Relaxed structures: amorphous Hf58Si25Al11Ti6 oxide

A learned potential made each cell by melting and quenching, and DFT then relaxed it at 0 K.

A cell of the glass, with its volume free (Al4Hf20O66Si8Ti2), relaxed in r2SCAN+rVV10:
100
Lattice="10.7941 0 0 0 10.7941 0 0 0 10.7941" pbc="T T T"
Si 5.429 4.864 0.033
O 7.5 1.52 0.056
O 4.046 2.119 0.071
O 1.314 3.962 0.3
Hf 2.261 10.255 0.514
O 6.431 8.564 0.573
O 6.1 3.626 0.752
O 9.126 10.15 0.781
O 5.302 6.175 1.018
Hf 9.675 1.368 1.11
O 5.78 10.791 1.132
Hf 2.29 2.481 1.182
O 10.233 6.916 1.286
O 3.745 8.853 1.285
O 0.81 1.041 1.358
O 1.184 8.816 1.391
Si 5.289 9.285 1.497
Hf 5.431 1.988 1.598
O 9.442 3.42 1.675
Hf 0.665 4.953 1.806
O 3.226 0.568 1.986
O 7.756 6.956 2.074
O 2.088 6.152 2.211
Si 9.243 6.943 2.57
O 3.973 2.895 2.672
O 1.535 3.477 2.864
Hf 2.416 7.935 2.924
O 5.798 8.75 2.886
O 9.446 0.909 3.049
Si 8.755 4.111 2.966
O 7.223 4.654 3.008
Hf 6.026 6.486 2.997
O 6.775 2.002 3.215
O 9.725 5.447 3.198
Al 3.319 0.358 3.728
O 4.183 7.191 3.749
O 9.436 8.051 3.734
O 3.17 9.477 4.055
Ti 8.2 1.056 4.249
Al 2.926 3.131 4.163
O 7.645 10.09 4.247
O 8.868 3.196 4.293
O 4.935 0.29 4.468
O 5.256 5.215 4.465
O 2.267 1.46 4.582
Hf 6.407 3.579 4.647
O 6.91 7.607 4.696
Si 8.226 8.62 4.686
Hf 5.137 9.022 4.792
O 1.887 7.372 4.904
O 2.524 4.452 5.233
O 4.624 2.753 5.262
O 0.629 9.703 5.347
Hf 3.714 6.096 5.592
Hf 0.637 0.859 5.791
O 9.446 1.2 5.788
O 7.142 2.017 5.879
O 7.664 4.622 5.934
O 0.471 2.93 6.052
Si 1.17 8.334 6.062
O 8.71 8.839 6.196
Hf 5.347 1.163 6.274
O 4.339 7.949 6.294
Hf 9.282 3.249 6.352
O 5.99 9.94 6.535
O 0.037 7.378 6.696
Al 1.617 4.181 6.844
O 5.019 5.334 7.216
O 3.746 0.444 7.299
O 2.458 5.769 7.337
O 2.119 8.841 7.285
O 10.764 4.822 7.42
O 0.722 0.703 7.727
Hf 7.079 5.391 7.689
Hf 7.529 9.122 7.707
O 2.67 3.135 7.883
O 8.799 6.284 7.949
Si 10.401 6.376 7.887
O 6.577 7.368 7.91
Hf 3.901 9.225 7.968
O 8.194 3.383 8.159
O 5.66 1.994 8.397
Al 3.746 5.602 8.483
O 7.809 0.266 8.575
Hf 3.548 1.75 8.895
Ti 7.401 1.975 9.019
O 4.034 7.334 9.093
O 5.891 9.416 9.13
Si 0.475 0.767 9.294
O 0.077 7.049 9.323
O 8.509 8.693 9.559
O 6.541 5.455 9.719
O 3.396 10.242 9.666
O 9.975 1.538 9.839
Hf 5.85 7.448 9.819
O 4.101 4.678 9.934
O 0.57 10.024 9.919
O 1.823 1.417 9.999
Hf 10.3 8.429 10.623
Hf 7.413 10.229 10.552

A cell of the glass, with its volume free (Al4Hf20O68Si9Ti2), relaxed in r2SCAN+rVV10:
103
Lattice="11.1935 0 0 0 11.1935 0 0 0 11.1935" pbc="T T T"
O 5.713 2.996 0.136
Hf 7.337 7.96 0.24
Al 6.362 1.419 0.297
O 5.883 6.804 0.347
O 3.104 2.768 0.537
O 8.05 1.798 0.613
O 10.387 2.181 0.599
Si 4.41 3.771 0.633
Si 10.987 9.464 0.649
O 3.028 7.353 0.839
Al 2.235 11.114 0.791
Hf 8.817 3.717 0.923
O 10.146 10.881 0.94
O 5.486 0.397 1.358
O 10.285 4.957 1.391
Si 10.796 1.08 1.733
O 1.168 0.83 1.792
O 8.541 7.334 1.829
O 6.704 9.139 1.771
O 3.149 10.038 1.789
O 0.226 8.584 1.948
O 4.617 4.53 2.034
O 7.582 4.231 2.347
Hf 10.467 6.588 2.356
Hf 2.326 8.11 2.449
Hf 4.996 10.209 2.641
O 1.246 6.394 2.916
O 10.004 1.244 3.123
Ti 7.546 8.186 3.256
Hf 6.025 4.796 3.44
O 4.053 8.38 3.445
O 6.576 6.785 3.838
O 4.646 0.053 4.303
O 5.155 3.232 4.313
O 10.256 6.123 4.251
O 8.972 8.476 4.34
O 6.361 9.321 4.255
O 4.288 5.795 4.418
O 1.444 8.146 4.593
O 1.964 10.645 4.596
O 2.565 2.228 4.828
Hf 9.062 1.321 4.878
Hf 3.298 4.067 4.912
Ti 0.731 6.342 4.866
O 7.006 1.383 5.045
Hf 4.968 7.609 5.035
O 8.852 3.241 5.191
O 1.503 4.801 5.24
Si 1.164 9.529 5.393
O 10.799 9.987 5.375
Hf 3.11 0.641 5.67
Si 9.347 9.338 5.666
O 8.34 10.615 5.659
Hf 6.185 10.803 5.721
O 6.635 4.796 5.77
Hf 5.878 2.739 6.183
O 4.746 9.358 6.247
O 4.899 1.029 6.647
O 10.079 1.521 6.599
O 4.065 3.875 6.715
O 3.774 7.194 6.735
O 0.652 6.772 6.792
O 6.423 7.265 6.832
O 1.691 9.387 6.918
Hf 8.995 3.31 7.133
Si 6.748 5.687 7.104
O 9.357 8.555 7.068
O 1.867 0.773 7.5
O 10.975 3.889 7.535
O 7.228 2.662 7.589
O 8.312 5.351 7.728
O 6.506 10.206 7.753
Al 0.393 5.431 7.934
Hf 2.274 7.573 7.956
Hf 0.256 1.907 8.144
Hf 5.121 8.522 8.068
O 5.845 5.175 8.321
O 2.029 5.556 8.546
Hf 3.934 4.737 8.622
O 3.393 9.341 8.745
Hf 1.693 10.437 8.931
O 9.518 2.289 9.029
O 10.353 6.207 9.017
Hf 9.928 8.397 8.958
O 0.7 8.567 9.01
O 3.789 2.83 9.169
O 4.077 7.014 9.247
Si 7.106 10.362 9.234
O 11.079 0.225 9.283
Si 8.787 5.755 9.285
O 8.728 10.164 9.36
O 8.191 7.235 9.594
O 1.262 2.716 9.668
O 6.305 9.114 9.936
O 6.996 0.582 9.995
Si 2.703 2.267 10.218
Hf 9.259 0.907 10.35
O 2.703 0.598 10.376
O 8.462 4.677 10.388
O 4.032 4.946 10.726
Al 4.222 6.68 11.006
O 9.941 8.566 11.017
O 1.183 9.926 11.121

A cell of the glass, with its volume free (Al4Hf20O68Si9Ti2), relaxed in r2SCAN+rVV10:
103
Lattice="10.9064 0 0 0 10.9064 0 0 0 10.9064" pbc="T T T"
Hf 5.417 0.093 0.027
Al 3.421 3.441 0.133
O 2.394 4.858 0.054
O 1.557 8.783 0.093
O 7.566 3.965 0.2
Ti 10.182 5.259 0.227
O 10.55 3.499 0.416
Hf 10.375 1.487 0.555
Hf 2.157 10.626 0.815
Si 6.118 4.188 0.893
Hf 5.259 7.467 1.425
O 10.487 9.749 1.363
Hf 8.342 9.777 1.45
O 4.028 0.257 1.532
O 9.052 5.932 1.491
O 5.876 5.609 1.601
O 6.59 0.124 1.735
O 0.637 5.466 1.78
O 9.006 1.013 1.935
O 1.093 1.225 1.874
O 5.867 2.91 1.862
Al 2.364 5.026 1.922
O 3.06 6.671 1.882
O 3.301 3.553 1.977
O 6.923 8.336 2.048
O 8.242 3.851 2.849
O 1.913 9.768 2.809
O 4.501 8.706 2.926
Hf 7.594 2.01 2.958
Si 8.597 5.382 2.969
Al 10.814 9.245 3.019
O 0.609 7.628 3.233
O 9.059 8.844 3.161
Si 0.357 6.048 3.278
Hf 5.055 10.73 3.366
Hf 4.517 2.965 3.619
Hf 2.767 7.923 3.568
O 7.537 6.372 3.662
O 3.469 1.154 3.812
Al 7.504 8.215 3.776
O 1.793 5.467 3.856
Hf 1.5 0.824 4.023
O 5.909 1.517 3.992
O 9.941 5.512 3.951
O 6.858 9.944 4.174
O 10.769 10.533 4.213
O 5.838 4.198 4.342
O 8.549 1.647 4.603
O 4.019 6.359 4.623
O 3.233 3.73 5
Si 2.901 5.282 5.185
O 2.135 8.316 5.332
O 0.373 1.932 5.37
Hf 6.266 5.786 5.37
O 6.705 7.817 5.396
Hf 9.505 0.389 5.628
O 4.701 10.303 5.633
O 2.103 0.063 5.777
O 9.108 9.244 6.066
O 7.969 5.147 6.164
Hf 6.58 9.672 6.176
O 2.133 5.762 6.495
O 10.583 7.07 6.626
Si 3.4 10.645 6.614
O 7.656 0.333 6.829
Si 0.302 2.354 6.971
O 10.567 3.815 7.093
O 5.282 5.662 7.121
Hf 1.671 7.633 7.075
Hf 9.479 5.435 7.254
O 10.111 1.177 7.446
Si 9.663 8.431 7.376
O 3.143 9.287 7.507
O 3.841 0.923 7.658
O 1.65 2.296 7.854
O 8.62 7.24 7.971
O 6.032 8.864 8.029
O 0.221 8.798 8.185
O 4.022 3.555 8.256
Si 3.165 2.194 8.439
O 6.993 3.747 8.503
Ti 5.448 4.752 8.619
O 8.879 9.514 8.576
Hf 8.308 0.634 8.739
O 2.74 7.181 8.777
Hf 4.274 8.633 9.08
O 9.182 4.959 9.349
Hf 7.383 7.951 9.412
O 6.523 0.894 9.536
O 8.996 2.327 9.635
Si 8.157 3.706 9.626
O 6.245 6.353 9.554
O 3.127 1.993 10.105
O 3.698 10.221 10.109
O 0.152 6.641 10.246
Hf 10.53 9.301 10.205
O 0.689 0.251 10.326
O 5.014 4.056 10.598
O 6.036 9.085 10.649
O 9.079 10.874 10.572
Hf 2.138 6.865 10.662
O 4.089 7.53 10.746
O 8.747 8.341 10.875

A cell of the glass, with its volume free (Al4Hf20O66Si8Ti2), relaxed in r2SCAN+rVV10:
100
Lattice="10.7356 0 0 0 10.7356 0 0 0 10.7356" pbc="T T T"
Ti 3.521 4.738 0.216
Si 9.96 10.303 0.325
Hf 9.003 5.36 0.425
Hf 6.152 8.244 0.375
O 6.648 1.832 0.488
O 0.577 5.321 0.571
O 5.22 5.36 0.575
Ti 8.465 2.021 0.766
Hf 1.017 7.427 0.972
Al 5.171 2.456 1.222
O 2.86 6.497 1.238
O 9.738 7.264 1.224
O 0.518 9.766 1.177
O 6.085 10.056 1.203
O 1.058 2.063 1.296
O 9.577 3.474 1.323
O 8.71 10.694 1.271
Hf 2.08 0.407 1.707
O 4.167 1.085 1.694
O 2.905 3.876 1.752
Si 5.715 5.493 2.142
O 5.566 7.252 2.076
Hf 0.822 3.947 2.202
O 7.423 5.403 2.263
O 3.699 9.442 2.283
Si 4.95 10.475 2.252
O 5.515 3.659 2.466
O 8.01 1.949 2.594
O 7.728 8.674 2.674
O 9.897 5.298 2.933
Hf 3.59 7.441 2.945
O 1.514 7.762 2.856
Hf 8.871 7.188 3.069
Hf 7.71 10.589 3.098
Hf 8.52 3.797 3.263
O 4.578 5.623 3.392
O 5.776 0.066 3.597
O 2.625 1.841 3.662
O 1.548 10.245 3.671
O 10.406 2.926 3.799
Hf 3.759 3.724 3.803
O 1.807 4.691 3.844
O 10.067 8.102 4.318
Al 1.179 8.481 4.506
O 8.886 0.031 4.648
Si 2.248 0.606 4.673
O 3.013 8.121 4.826
O 7.977 6.591 4.872
O 7.831 3.737 5.023
O 4.951 2.81 5.072
Si 0.156 2.617 5.3
O 5.731 8.028 5.334
O 0.913 6.567 5.351
O 0.908 1.184 5.461
O 3.35 0.021 5.642
O 3.379 4.931 5.573
Si 1.721 5.156 5.556
Si 6.746 6.957 5.916
O 1.076 3.699 5.978
Hf 9.764 6.906 6.076
Hf 6.299 3.602 6.207
O 0.573 9.38 6.166
Hf 9.884 0.122 6.319
O 9.679 2.254 6.344
O 5.932 5.571 6.276
Hf 4.205 9.036 6.334
O 9.692 5.114 6.759
O 7.751 7.333 7.193
O 1.887 5.495 7.336
O 5.708 9.934 7.256
Al 9.324 3.593 7.499
Hf 3.992 5.391 7.459
O 8.418 10.205 7.484
O 4.381 7.289 7.638
O 7.627 3.331 7.758
O 10.302 7.789 7.787
O 5.073 3.763 7.95
O 2.827 9.078 7.942
O 0.481 0.498 8.167
Si 6.931 10.303 8.2
Hf 0.912 9.274 8.294
O 6.678 1.051 8.755
O 10.553 3.423 8.764
Hf 8.631 7.775 8.994
Hf 0.924 5.119 9.078
Al 3.339 7.732 9.121
Hf 6.354 2.879 9.355
O 3.184 5.828 9.39
O 9.74 5.97 9.421
O 7.119 9.166 9.404
Hf 1.027 1.842 9.745
O 2.068 3.609 9.831
O 1.573 7.799 9.755
O 9.885 9.245 9.83
O 4.473 8.275 10.28
O 2.163 0.376 10.418
O 9.934 1.126 10.417
O 7.917 3.745 10.365
O 4.593 3.13 10.458
O 7.59 6.834 10.495

A cell of the glass, with its volume free (Al4Hf20O68Si9Ti2), relaxed in r2SCAN+rVV10:
103
Lattice="10.954 0 0 0 10.954 0 0 0 10.954" pbc="T T T"
O 10.403 4.943 0.002
O 1.154 9.103 0.008
O 10.695 1.181 0.122
Hf 5.053 3.159 0.11
O 3.596 4.721 0.226
Hf 1.608 4.593 0.266
O 3.469 1.887 0.362
O 6.554 4.549 0.492
O 8.06 0.308 0.573
O 4.03 7.762 0.601
O 8.858 8.506 0.594
Hf 8.54 4.285 0.701
Hf 10.358 10.037 0.794
O 6.511 7.532 1.197
Hf 2.167 8.221 1.521
O 8.633 6.018 1.682
O 1.673 6.173 1.665
Si 8.058 7.507 1.703
O 1.05 3.511 1.843
O 8.995 2.693 1.899
O 1.06 0.252 1.996
Hf 10.943 1.963 2.106
O 5.057 5.75 2.079
Al 4.957 7.51 2.247
O 4.945 3.095 2.356
O 0.19 8.755 2.389
O 3.041 9.68 2.519
O 9.579 10.906 2.511
Hf 7.827 1.018 2.631
O 5.754 0.622 2.788
O 3.253 7.29 3.132
O 8.385 8.197 3.139
O 3.042 1.264 3.159
Si 4.578 1.69 3.213
Si 4.797 4.605 3.15
Si 2.33 5.962 3.181
Si 2.16 10.85 3.151
O 3.207 4.653 3.55
O 5.631 8.332 3.571
Hf 9.805 9.299 3.833
O 10.7 1.797 4.107
O 7.747 2.52 4.134
O 1.094 6.133 4.143
O 7.828 10.721 4.244
O 5.79 4.645 4.394
Hf 5.899 9.929 4.477
O 1.405 10.491 4.589
O 4.825 2.08 4.742
O 9.815 5.11 4.918
Hf 9.484 3.162 5.071
O 4.125 10.514 5.234
Si 10.945 6.189 5.282
O 10.403 7.74 5.407
Hf 6.399 3.199 5.616
O 9.855 10.156 5.701
Hf 0.41 0.898 6.029
O 0.41 3.002 6.157
O 6.644 9.415 6.193
O 2.699 7.746 6.276
O 6.463 1.174 6.431
O 9.299 1.503 6.361
Hf 2.735 9.666 6.501
O 2.365 0.993 6.59
O 8.094 3.674 6.634
Hf 4.398 1.15 6.7
O 0.757 5.812 6.678
Hf 7.998 10.76 6.652
O 4.836 3.217 6.88
Al 10.323 8.788 6.879
O 0.747 10.023 7.233
Al 0.945 4.157 7.31
O 8.759 9.057 7.706
O 4.38 10.23 7.698
O 2.577 4.562 7.861
Hf 2.322 6.779 7.999
Hf 9.027 2.679 8.211
O 0.208 7.812 8.247
Al 4.004 3.662 8.306
O 10.414 4.307 8.298
O 10.771 1.547 8.377
O 2.594 8.822 8.645
O 8.043 0.873 8.697
O 3.889 1.852 8.782
O 4.034 6.851 9.043
Ti 0.835 9.387 9.146
Hf 4.689 8.961 9.289
O 5.176 4.337 9.384
Ti 10.427 5.824 9.371
O 8.834 6.618 9.43
O 6.302 7.557 9.535
Hf 8.133 8.473 9.549
O 1.795 0.445 9.629
O 1.315 6.098 9.735
O 10.068 9.828 9.728
O 6.64 9.997 9.666
Si 0.626 1.617 9.77
O 1.334 3.043 9.921
O 8.48 3.307 9.938
Si 7.242 0.521 10.119
Si 3.363 0.885 10.068
O 4.054 10.439 10.418
O 6.145 1.636 10.476
Hf 5.224 6.14 10.659

A cell of the glass, with its volume free (Al4Hf20O68Si9Ti2), relaxed in r2SCAN+rVV10:
103
Lattice="10.7702 0 0 0 10.7702 0 0 0 10.7702" pbc="T T T"
O 6.938 4.343 0.128
Ti 2.967 6.674 0.148
Si 1.611 1.411 0.348
O 4.632 2.949 0.322
O 6.393 0.928 0.367
O 1.257 5.925 0.548
O 3.059 0.618 0.61
Hf 7.729 2.425 0.647
O 4.006 5.302 0.736
O 9.395 6.261 0.759
O 10.389 8.95 1.002
O 5.014 8.312 1.175
Al 8.037 5.348 1.335
O 9.051 3.808 1.507
O 6.825 6.599 1.514
O 0.925 1.971 1.679
Hf 3.158 9.468 1.72
O 2.8 7.349 1.902
O 8.931 1.337 1.971
Si 6.347 7.955 2.128
Hf 4.471 3.838 2.239
O 7.265 9.285 2.151
Si 0.083 9.057 2.526
O 1.508 9.824 2.619
O 6.544 3.196 2.679
O 2.428 4.093 2.678
O 4.567 10.434 2.72
Hf 10.364 2.949 2.755
Hf 1.559 5.945 2.804
Ti 8.289 10.638 2.817
O 0.177 7.549 3.234
O 8.054 5.321 3.307
O 10.661 4.991 3.362
O 9.807 9.919 3.447
O 4.682 5.24 3.607
O 4.028 2.387 3.655
O 5.753 7.746 3.655
Si 7.508 3.87 3.849
O 7.278 0.708 4.095
Hf 5.191 0.758 4.141
O 8.863 2.989 4.265
O 8.209 7.947 4.332
O 3.319 8.409 4.313
Hf 9.483 6.446 4.387
O 0.701 2.703 4.566
O 2.352 5.659 4.675
Hf 2.609 3.568 4.768
Hf 4.217 6.657 4.883
Si 6.742 8.212 4.917
O 6.666 4.135 5.183
O 6.19 9.664 5.317
O 3.516 0.253 5.357
Si 2.85 9.494 5.418
O 1.276 9.762 5.381
O 9.651 0.386 6.009
O 6.202 7.098 5.993
Hf 9.976 2.386 6.078
O 4.25 3.387 6.082
O 8.64 5.672 6.068
O 10.548 7.388 6.104
O 5.656 1.28 6.189
Hf 7.536 0.177 6.347
Hf 10.567 9.401 6.573
O 8.484 9.1 6.7
O 8.003 2.213 6.767
O 2.05 2.693 6.76
Hf 6.229 3.194 6.827
O 3.948 6.154 6.775
O 3.394 8.897 6.824
Hf 3.726 1.592 7.003
O 10.302 4.093 7.034
Al 7.207 6.099 7.054
O 1.415 5.513 7.456
Hf 10.106 6.039 7.579
Si 2.902 5.91 7.93
O 10.738 1.822 8.014
O 6.341 4.865 7.996
O 8.258 6.9 8.224
O 0.96 9.442 8.236
O 6.902 10.49 8.172
Hf 1.101 3.543 8.416
O 3.332 0.499 8.597
O 5.108 2.482 8.577
Hf 8.017 8.947 8.703
Hf 2.907 9.257 8.695
O 3.266 4.634 8.893
O 2.718 7.159 8.975
O 9.568 9.997 9.236
Al 10.046 0.947 9.358
O 10.529 4.903 9.428
O 10.639 7.425 9.474
Hf 5.195 4.553 9.823
O 5.025 6.741 9.816
O 4.684 9.472 9.767
O 8.825 1.98 9.937
O 1.789 2.604 10.039
Al 0.298 9.179 10.137
Hf 4.743 1.132 10.163
O 7.052 8.428 10.311
O 0.613 0.328 10.395
Si 5.502 8.191 10.354
Si 10.575 6.14 10.504
O 2.171 8.829 10.665
